Relaxed structures from a DFT study of HfNBr adsorbed on Hf/N-terminated HfN(100)

They can include metastable forms and reference structures, such as a clean host or a free molecule. Learned potentials proposed many of the starting structures, and made any amorphous part.

A slab (BrHf41N41), relaxed in rev-vdW-DF2 with the first 40 atoms held:
83
Lattice="10.1277 0 0 0 10.1277 0 0 0 25" pbc="T T F"
N 0.01 0 6
Hf 5.074 0 6
N 3.048 1.013 6
Hf 8.112 1.013 6
Hf 1.023 2.026 6
N 6.087 2.026 6
Hf 4.061 3.038 6
N 9.125 3.038 6
N 2.035 4.051 6
Hf 7.099 4.051 6
Hf 0.01 5.064 6
N 5.074 5.064 6
Hf 3.048 6.077 6
N 8.112 6.077 6
N 1.023 7.089 6
Hf 6.087 7.089 6
N 4.061 8.102 6
Hf 9.125 8.102 6
Hf 2.035 9.115 6
N 7.099 9.115 6
Hf 0.01 0 8.265
N 5.074 0 8.265
Hf 3.048 1.013 8.265
N 8.112 1.013 8.265
N 1.023 2.026 8.265
Hf 6.087 2.026 8.265
N 4.061 3.038 8.265
Hf 9.125 3.038 8.265
Hf 2.035 4.051 8.265
N 7.099 4.051 8.265
N 0.01 5.064 8.265
Hf 5.074 5.064 8.265
N 3.048 6.077 8.265
Hf 8.112 6.077 8.265
Hf 1.023 7.089 8.265
N 6.087 7.089 8.265
Hf 4.061 8.102 8.265
N 9.125 8.102 8.265
N 2.035 9.115 8.265
Hf 7.099 9.115 8.265
Hf 8.082 1 10.526
Hf 1.039 2.01 10.528
Hf 4.069 3.009 10.525
Hf 7.086 4.033 10.526
Hf 0.012 5.064 10.505
Hf 3.063 6.098 10.511
Hf 6.064 7.125 10.52
Hf 9.11 8.116 10.525
Hf 2.075 9.113 10.521
N 0.015 0 10.565
N 3.053 1.005 10.567
N 6.081 2.014 10.56
N 9.129 3.035 10.551
N 2.039 4.057 10.563
N 5.074 5.067 10.559
N 8.103 6.074 10.559
N 1.021 7.092 10.563
N 4.062 8.104 10.583
N 7.091 9.116 10.566
Hf 5.069 10.12 10.62
Hf 0.005 0.004 12.707
Hf 9.136 3.038 12.702
Hf 2.025 4.058 12.702
Hf 5.081 5.047 12.7
Hf 8.116 6.053 12.699
Hf 0.993 7.084 12.703
N 5.083 0.013 12.847
N 8.131 1.018 12.8
Hf 2.98 1.056 12.806
Hf 6.138 2.112 12.798
N 4.044 3.056 12.797
N 7.117 4.089 12.82
N 0.013 5.062 12.84
N 3.03 6.046 12.806
N 6.103 7.055 12.758
N 2 9.103 12.759
Hf 7.175 9.083 12.805
N 1.008 2.026 12.868
N 9.138 8.094 12.861
Hf 4.021 8.025 13.082
Hf 5.067 10.107 14.938
N 4.206 8.4 14.996
Br 6.258 2.348 15.627

A slab (BrHf41N41), relaxed in rev-vdW-DF2 with the first 40 atoms held:
83
Lattice="10.1277 0 0 0 10.1277 0 0 0 25" pbc="T T F"
N 0.01 0 6
Hf 5.074 0 6
N 3.048 1.013 6
Hf 8.112 1.013 6
Hf 1.023 2.026 6
N 6.087 2.026 6
Hf 4.061 3.038 6
N 9.125 3.038 6
N 2.035 4.051 6
Hf 7.099 4.051 6
Hf 0.01 5.064 6
N 5.074 5.064 6
Hf 3.048 6.077 6
N 8.112 6.077 6
N 1.023 7.089 6
Hf 6.087 7.089 6
N 4.061 8.102 6
Hf 9.125 8.102 6
Hf 2.035 9.115 6
N 7.099 9.115 6
Hf 0.01 0 8.265
N 5.074 0 8.265
Hf 3.048 1.013 8.265
N 8.112 1.013 8.265
N 1.023 2.026 8.265
Hf 6.087 2.026 8.265
N 4.061 3.038 8.265
Hf 9.125 3.038 8.265
Hf 2.035 4.051 8.265
N 7.099 4.051 8.265
N 0.01 5.064 8.265
Hf 5.074 5.064 8.265
N 3.048 6.077 8.265
Hf 8.112 6.077 8.265
Hf 1.023 7.089 8.265
N 6.087 7.089 8.265
Hf 4.061 8.102 8.265
N 9.125 8.102 8.265
N 2.035 9.115 8.265
Hf 7.099 9.115 8.265
N 0.017 0.01 10.548
Hf 5.074 0.017 10.512
Hf 8.114 1.013 10.524
Hf 1.057 2.044 10.527
Hf 7.068 4.047 10.529
Hf 0.033 5.049 10.525
Hf 3.06 6.035 10.497
Hf 6.077 7.059 10.523
Hf 9.114 8.103 10.525
Hf 2.033 9.128 10.51
N 3.054 1.012 10.574
N 6.093 2.023 10.576
Hf 4.067 3.031 10.58
N 9.126 3.035 10.575
N 2.043 4.052 10.629
N 5.067 5.057 10.63
N 8.12 6.066 10.571
N 1.024 7.087 10.555
N 4.061 8.097 10.561
N 7.085 9.106 10.55
N 3.002 6.198 12.649
N 4.115 2.887 12.712
Hf 9.165 3.033 12.718
Hf 8.098 6.076 12.713
Hf 1.006 7.103 12.69
Hf 4.065 8.099 12.695
Hf 7.118 9.102 12.699
Hf 10.115 10.103 12.697
Hf 3 0.962 12.8
N 1.004 2.028 12.79
Hf 6.161 2.002 12.806
N 7.13 4.069 12.79
N 0.025 5.054 12.845
N 6.071 7.069 12.847
N 2.032 9.099 12.844
N 5.092 10.076 12.781
N 8.136 1.007 12.861
N 9.12 8.085 12.857
Hf 2.132 4.09 12.985
Hf 4.989 5.032 12.98
N 3.558 4.553 14.576
Hf 4.157 2.759 15.027
Br 4.399 1.986 17.431
